Relaxed structures from a DFT study of the midpoint of the slip by 1/3[1-100] on (0001) in a random hcp Ru0.667W0.333 alloy

They can include metastable forms and reference structures, such as a clean host or a free molecule. Learned potentials proposed many of the starting structures, and made any amorphous part.

The alloy (Ru48W24), relaxed in r2SCAN with the slip held at 50% of its length:
72
Lattice="8.2315 -4.7525 0 0 9.505 0 -0.686 -0.396 13.2458" pbc="T T T"
Ru 4.843 -1.953 1.188
W 6.077 0.396 1.229
Ru 3.45 0.465 1.177
Ru 2.109 2.793 1.196
W 0.734 5.12 1.192
Ru 0.659 0.32 1.348
Ru 4.806 2.839 1.303
W 7.511 2.856 1.302
Ru 3.379 5.128 1.314
Ru 6.167 5.186 1.307
Ru 1.97 7.415 1.331
W 7.546 -2.085 1.385
W 3.434 -1.153 3.27
W 1.991 1.247 3.387
W 4.868 1.241 3.437
Ru 3.432 3.54 3.424
Ru 0.716 3.603 3.426
Ru 4.783 5.961 3.391
Ru 7.544 -3.599 3.483
Ru 6.183 -1.168 3.464
Ru 7.567 1.199 3.455
Ru 6.204 3.545 3.463
Ru 0.701 8.288 3.524
W 2.097 5.916 3.58
W 6.153 5.13 5.546
W 4.808 -1.97 5.578
W 7.647 -2.003 5.623
Ru 2.096 2.789 5.65
Ru 7.582 2.778 5.644
Ru 0.718 0.334 5.661
W 3.444 0.397 5.74
Ru 6.195 0.428 5.657
Ru 4.778 2.79 5.664
Ru 0.671 5.136 5.673
Ru 3.431 5.133 5.66
Ru 2.076 7.511 5.68
Ru 7.506 -3.59 7.823
W 6.165 -1.123 7.773
Ru 4.781 1.19 7.811
Ru 7.554 1.188 7.822
W 6.209 3.474 7.784
Ru 3.438 3.563 7.846
Ru 2.034 5.947 7.823
Ru 3.418 -1.209 7.867
W 1.991 1.22 7.876
Ru 0.712 3.601 7.864
Ru 0.713 8.322 7.851
W 4.761 5.908 7.977
W 7.558 -1.986 9.932
Ru 4.812 -1.958 10.031
Ru 0.662 0.405 10.045
Ru 3.414 0.386 10.007
Ru 2.075 2.78 10.034
Ru 3.379 5.137 10.013
Ru 2.058 7.508 10.039
W 6.149 0.428 10.115
W 4.752 2.822 10.115
W 7.589 2.843 10.068
Ru 0.67 5.189 10.052
Ru 6.161 5.19 10.053
Ru 3.429 -1.161 12.119
Ru 2.016 1.207 12.108
Ru 0.617 3.538 12.123
Ru 4.715 1.21 12.225
Ru 6.152 3.522 12.173
Ru 3.415 3.56 12.244
Ru 2.055 5.937 12.177
W 4.741 5.88 12.188
W 0.877 -1.223 12.349
W 6.253 -1.194 12.319
W -0.604 1.092 12.278
Ru 7.504 1.183 12.252

The alloy (Ru48W24), relaxed in r2SCAN with the slip held at 50% of its length:
72
Lattice="8.2315 -4.7525 0 0 9.505 0 0 -0.7921 13.261" pbc="T T T"
Ru 1.365 0.79 1.026
Ru 6.825 -3.97 1.086
Ru 2.741 -1.635 1.059
Ru 5.539 -1.532 1.087
Ru 4.091 0.751 1.139
Ru 5.45 3.141 1.092
Ru 2.741 3.172 1.109
W 1.386 5.543 1.115
W 6.807 0.829 1.182
Ru 4.069 5.498 1.153
W 8.201 3.332 1.266
W 0.038 3.054 1.376
W 4.089 -1.591 3.264
Ru 0.002 0.79 3.386
W 2.623 0.881 3.416
Ru 4.153 3.161 3.434
Ru 5.505 5.636 3.394
Ru 6.866 -1.519 3.527
W 5.478 0.765 3.505
Ru 6.895 3.07 3.467
Ru 1.428 3.234 3.503
Ru 0.026 5.569 3.517
Ru 1.424 7.9 3.484
W 2.798 5.478 3.562
W 6.844 4.703 5.461
W 5.505 -2.374 5.555
Ru 1.385 -0.064 5.6
W 0.077 2.328 5.594
Ru 2.789 2.378 5.636
Ru 4.132 4.745 5.644
Ru 0.049 7.131 5.625
Ru 2.778 7.128 5.648
W 4.127 0.027 5.724
Ru 6.878 0.031 5.658
Ru 5.452 2.406 5.685
Ru 1.352 4.765 5.672
W 6.888 3.081 7.746
Ru 8.187 -4.004 7.818
W 6.847 -1.523 7.789
Ru 5.453 0.798 7.829
Ru 1.404 3.201 7.817
Ru 4.117 3.176 7.836
Ru 0.016 5.53 7.845
Ru 2.725 5.563 7.795
Ru 1.42 7.928 7.826
Ru 4.099 -1.598 7.858
W 2.669 0.818 7.877
W 5.454 5.522 7.973
W 0.046 2.365 9.863
Ru 1.373 -0.002 10.047
Ru 4.086 -0.005 10.026
Ru 4.063 4.743 10.021
Ru 6.847 4.774 10.044
Ru 2.749 7.13 10.036
W 0.018 7.189 9.973
Ru 5.484 -2.333 10.052
W 6.85 0.04 10.053
Ru 2.749 2.39 10.069
W 5.42 2.443 10.081
Ru 1.365 4.761 10.053
W 8.206 -4.004 12.235
W 6.924 -1.596 12.23
Ru 4.131 -1.541 12.233
Ru 2.752 0.814 12.195
Ru 6.838 3.092 12.239
Ru 1.34 3.154 12.226
Ru 2.742 5.524 12.19
W 5.43 5.524 12.215
W 1.432 7.839 12.213
Ru 5.464 0.796 12.255
Ru 4.105 3.164 12.268
Ru 0.038 5.538 12.255

The alloy (Ru48W24), relaxed in r2SCAN with the slip held at 50% of its length:
72
Lattice="8.2315 -4.7525 0 0 9.505 0 0.686 -0.396 13.2536" pbc="T T T"
Ru 4.093 0.782 1.144
W 6.772 0.751 1.123
Ru 5.463 3.151 1.118
W 1.387 5.534 1.112
Ru 4.097 5.547 1.126
Ru 2.741 7.878 1.135
Ru 6.845 -3.915 1.151
Ru 5.472 -1.584 1.16
Ru 1.396 0.787 1.161
Ru 2.754 3.163 1.155
W 8.195 3.252 1.224
W 8.269 -1.618 1.311
Ru 8.272 -3.22 3.334
W 4.104 -0.789 3.267
Ru 8.249 1.622 3.279
Ru 1.402 3.982 3.323
Ru 4.131 3.96 3.259
Ru 6.827 3.956 3.256
Ru 5.452 6.334 3.256
Ru 1.406 8.665 3.327
Ru 6.864 -0.768 3.388
W 2.704 1.647 3.381
W 5.562 1.691 3.378
W 2.778 6.295 3.465
W 6.19 -2.076 5.485
W 7.598 5.039 5.484
Ru 2.07 0.367 5.637
Ru 7.532 0.489 5.613
W 0.761 2.803 5.628
Ru 3.462 2.796 5.647
W 4.867 0.345 5.67
Ru 6.143 2.858 5.703
Ru 4.743 5.144 5.693
Ru 2.067 5.153 5.731
Ru 0.734 7.541 5.691
Ru 3.433 7.499 5.716
W 7.534 -1.111 7.748
Ru 4.8 -1.202 7.813
Ru 2.109 -1.149 7.812
Ru 0.633 1.156 7.777
Ru 6.134 1.197 7.797
W 7.58 3.459 7.767
Ru 2.073 3.584 7.82
Ru 4.814 3.579 7.814
Ru 0.679 5.896 7.788
Ru 3.408 5.953 7.843
W 3.382 1.217 7.868
W 6.133 5.914 7.931
W 0.722 2.776 9.885
Ru 7.537 -4.329 10.032
Ru 3.441 -1.967 10.004
Ru 6.149 -1.948 10.034
Ru 2.049 0.411 10.037
Ru 4.772 0.372 10.01
Ru 3.449 2.771 10.023
Ru 4.762 5.132 10.002
Ru 2.049 5.157 10.012
W 0.715 7.59 9.993
W 7.522 0.438 10.051
W 6.113 2.834 10.09
Ru 4.813 -1.156 12.216
W 7.616 -1.233 12.185
W 0.676 1.116 12.243
Ru 3.421 1.209 12.198
Ru 6.15 1.198 12.213
Ru 7.522 3.52 12.237
Ru 2.061 3.571 12.178
Ru 4.783 3.56 12.245
Ru 0.716 5.923 12.211
Ru 3.414 5.933 12.162
W 6.096 5.912 12.164
W 2.135 8.255 12.193

The alloy (Ru48W24), relaxed in r2SCAN with the slip held at 50% of its length:
72
Lattice="8.2315 -4.7525 0 0 9.505 0 -0.686 0.396 13.25" pbc="T T T"
Ru 5.469 -1.593 1.128
Ru 1.382 0.788 1.141
Ru 4.085 0.785 1.094
W 6.78 0.758 1.124
Ru 2.757 3.174 1.132
Ru 5.465 3.161 1.09
W 1.397 5.543 1.052
Ru 2.732 7.894 1.121
Ru 6.842 -3.939 1.175
Ru 4.095 5.528 1.168
W -0.029 8.007 1.207
W 0.044 3.126 1.29
W 4.116 -0.75 3.239
Ru 5.474 -3.136 3.281
W 5.55 1.587 3.336
W 2.659 1.663 3.315
Ru 4.127 3.927 3.333
Ru 6.866 3.931 3.307
Ru 0.044 6.353 3.335
Ru 1.389 -0.786 3.398
Ru 6.859 -0.812 3.358
Ru 0.009 1.554 3.382
Ru 1.39 4.017 3.361
W 2.805 6.321 3.472
Ru 5.458 3.062 5.426
W 6.856 5.489 5.421
W 5.449 -1.611 5.508
Ru 6.949 0.82 5.484
W 0.103 3.234 5.49
Ru 2.792 3.217 5.523
Ru 4.224 5.451 5.542
Ru 1.36 5.621 5.537
Ru -0.018 7.95 5.477
Ru 2.743 7.883 5.546
Ru 1.387 0.774 5.598
W 4.064 0.82 5.676
Ru 7.519 -2.798 7.689
W 6.138 -0.313 7.68
W 6.196 4.236 7.666
Ru 7.562 2.007 7.848
Ru 0.746 4.355 7.839
Ru 3.448 -0.443 7.854
W 2.051 2.028 7.852
Ru 4.752 2.004 7.879
Ru 3.436 4.415 7.888
Ru 2.013 6.746 7.86
W 4.74 6.7 7.929
Ru 0.681 9.059 7.863
W 7.575 -1.201 9.857
Ru 6.176 -3.543 9.976
Ru 2.045 -1.168 10.012
Ru 4.839 -1.158 10.014
Ru 0.674 1.206 9.969
Ru 3.396 1.167 10.043
W 6.155 1.236 9.968
Ru 2.072 3.548 10.039
W 4.732 3.643 10.024
W 7.567 3.628 9.992
Ru 0.668 5.936 10.005
Ru 3.384 5.944 10.01
Ru 2.048 6.727 12.147
W 7.514 -2.831 12.234
Ru 3.445 -0.377 12.197
W 6.238 -0.428 12.205
Ru 2.025 1.992 12.166
Ru 4.785 1.993 12.201
Ru 7.574 1.967 12.202
Ru 3.425 4.346 12.214
Ru 6.152 4.31 12.218
Ru 0.682 4.362 12.157
W 4.748 6.698 12.152
W 0.768 9.05 12.202

The alloy (Ru48W24), relaxed in r2SCAN with the slip held at 50% of its length:
72
Lattice="8.2315 -4.7525 0 0 9.505 0 0 0.7921 13.2478" pbc="T T T"
W 1.378 5.546 1.04
Ru 5.496 -1.591 1.11
Ru 1.381 0.779 1.107
Ru 4.09 0.801 1.104
W 6.776 0.76 1.125
Ru 2.751 3.183 1.103
Ru 5.472 3.17 1.099
Ru 4.093 5.536 1.136
Ru 2.733 7.903 1.102
W 8.202 3.24 1.199
Ru 6.845 5.546 1.152
W 0.036 3.112 1.288
W 4.142 -0.784 3.217
Ru 0.018 1.547 3.343
W 2.669 1.648 3.297
W 5.544 1.632 3.326
Ru 1.396 4.002 3.322
Ru 4.141 3.952 3.316
Ru 5.477 6.348 3.259
Ru 1.39 8.701 3.35
Ru 6.863 -0.773 3.368
Ru 8.229 1.601 3.352
Ru 6.88 3.942 3.352
W 2.77 6.311 3.409
W 6.849 5.526 5.442
W 5.506 -1.588 5.487
W 0.108 3.147 5.493
Ru 2.799 3.164 5.482
Ru 5.472 3.191 5.538
Ru 1.336 5.551 5.53
Ru 4.128 5.555 5.524
Ru 0.026 7.939 5.508
Ru 2.745 7.892 5.541
Ru 1.411 0.735 5.555
W 4.128 0.784 5.644
Ru 6.858 0.812 5.575
Ru 1.475 3.984 7.63
Ru 2.709 6.352 7.611
Ru 8.183 -3.144 7.659
Ru 4.095 -0.864 7.676
W 6.843 -0.787 7.707
Ru 5.443 1.62 7.692
W 6.91 3.845 7.703
Ru 4.124 4.007 7.658
Ru 0.012 6.339 7.722
Ru 1.463 8.751 7.681
W 2.645 1.613 7.783
W 5.38 6.281 7.871
W 0.124 4.012 9.837
W 6.8 1.588 9.947
Ru 6.844 -3.181 9.994
Ru 2.795 -0.784 10.028
Ru 5.442 -0.721 10.02
Ru 2.783 3.949 10.048
W 5.389 4.02 10.04
Ru 1.407 6.346 10.04
W 0.049 8.797 9.953
Ru 1.34 1.607 10.07
Ru 4.045 1.559 10.067
Ru 4.031 6.303 10.054
W 5.43 -2.402 12.122
W 1.43 -0.059 12.147
W 6.943 -0.03 12.137
Ru 1.369 4.755 12.146
W 8.175 -2.428 12.217
Ru 4.132 0.03 12.182
Ru 2.721 2.404 12.174
Ru 5.482 2.377 12.195
Ru 4.12 4.733 12.205
Ru 6.839 4.684 12.186
Ru 0.026 7.107 12.154
Ru 2.736 7.133 12.173

The alloy (Ru48W24), relaxed in r2SCAN with the slip held at 50% of its length:
72
Lattice="8.2315 -4.7525 0 0 9.505 0 0.686 0.396 13.2456" pbc="T T T"
W 6.769 0.754 1.039
W 1.393 5.559 1.018
Ru 5.483 -1.597 1.118
Ru 1.373 0.787 1.083
Ru 4.1 0.795 1.103
Ru 2.756 3.179 1.084
Ru 5.479 3.155 1.121
Ru 6.848 5.555 1.139
Ru 2.736 7.894 1.095
W 8.245 -1.637 1.191
W 8.223 3.248 1.166
Ru 4.081 5.539 1.178
W 4.131 -0.772 3.215
Ru 8.252 -3.194 3.313
W 5.549 1.616 3.329
Ru 8.237 1.591 3.344
W 2.662 1.659 3.307
Ru 4.13 3.945 3.283
Ru 6.886 3.933 3.325
Ru 1.393 4.006 3.291
Ru 5.476 6.345 3.261
Ru 1.391 8.706 3.334
Ru 6.869 -0.779 3.357
W 2.776 6.317 3.407
W 6.846 5.508 5.393
W 5.498 -1.587 5.454
W 8.33 -1.609 5.454
Ru 1.397 0.736 5.527
Ru 6.876 0.817 5.526
Ru 2.784 3.194 5.497
Ru 5.457 3.181 5.526
Ru 8.27 3.177 5.474
Ru 1.359 5.538 5.523
Ru 2.756 7.907 5.539
W 4.119 0.789 5.597
Ru 4.138 5.554 5.552
Ru 8.164 -3.207 7.682
W 6.888 -0.724 7.669
Ru 5.445 1.577 7.686
Ru 8.248 1.602 7.695
W 6.896 3.862 7.655
Ru 1.393 3.987 7.68
Ru 4.118 3.966 7.696
Ru 2.716 6.341 7.671
Ru 1.39 8.722 7.655
Ru 4.119 -0.813 7.769
W 2.682 1.626 7.79
W 5.452 6.305 7.92
W 8.221 -1.661 9.761
Ru 1.369 0.734 9.814
Ru 1.375 5.529 9.849
Ru 2.711 7.886 9.799
Ru 4.111 0.795 9.91
W 6.782 0.89 9.883
Ru 2.761 3.2 9.895
W 5.369 3.306 9.903
Ru 4.024 5.545 9.88
Ru 5.58 -1.474 9.97
W 8.323 3.205 9.953
Ru 6.886 5.539 9.973
W 2.183 -0.466 12.084
W 7.643 -0.386 12.054
W 0.713 1.87 12.154
Ru 3.36 1.995 12.21
Ru 6.118 2.021 12.171
Ru 2.014 4.32 12.191
Ru 4.844 4.376 12.241
Ru 0.652 6.695 12.18
W 6.11 6.699 12.179
Ru 3.446 6.758 12.189
Ru 4.793 -0.355 12.271
Ru 7.525 4.281 12.278
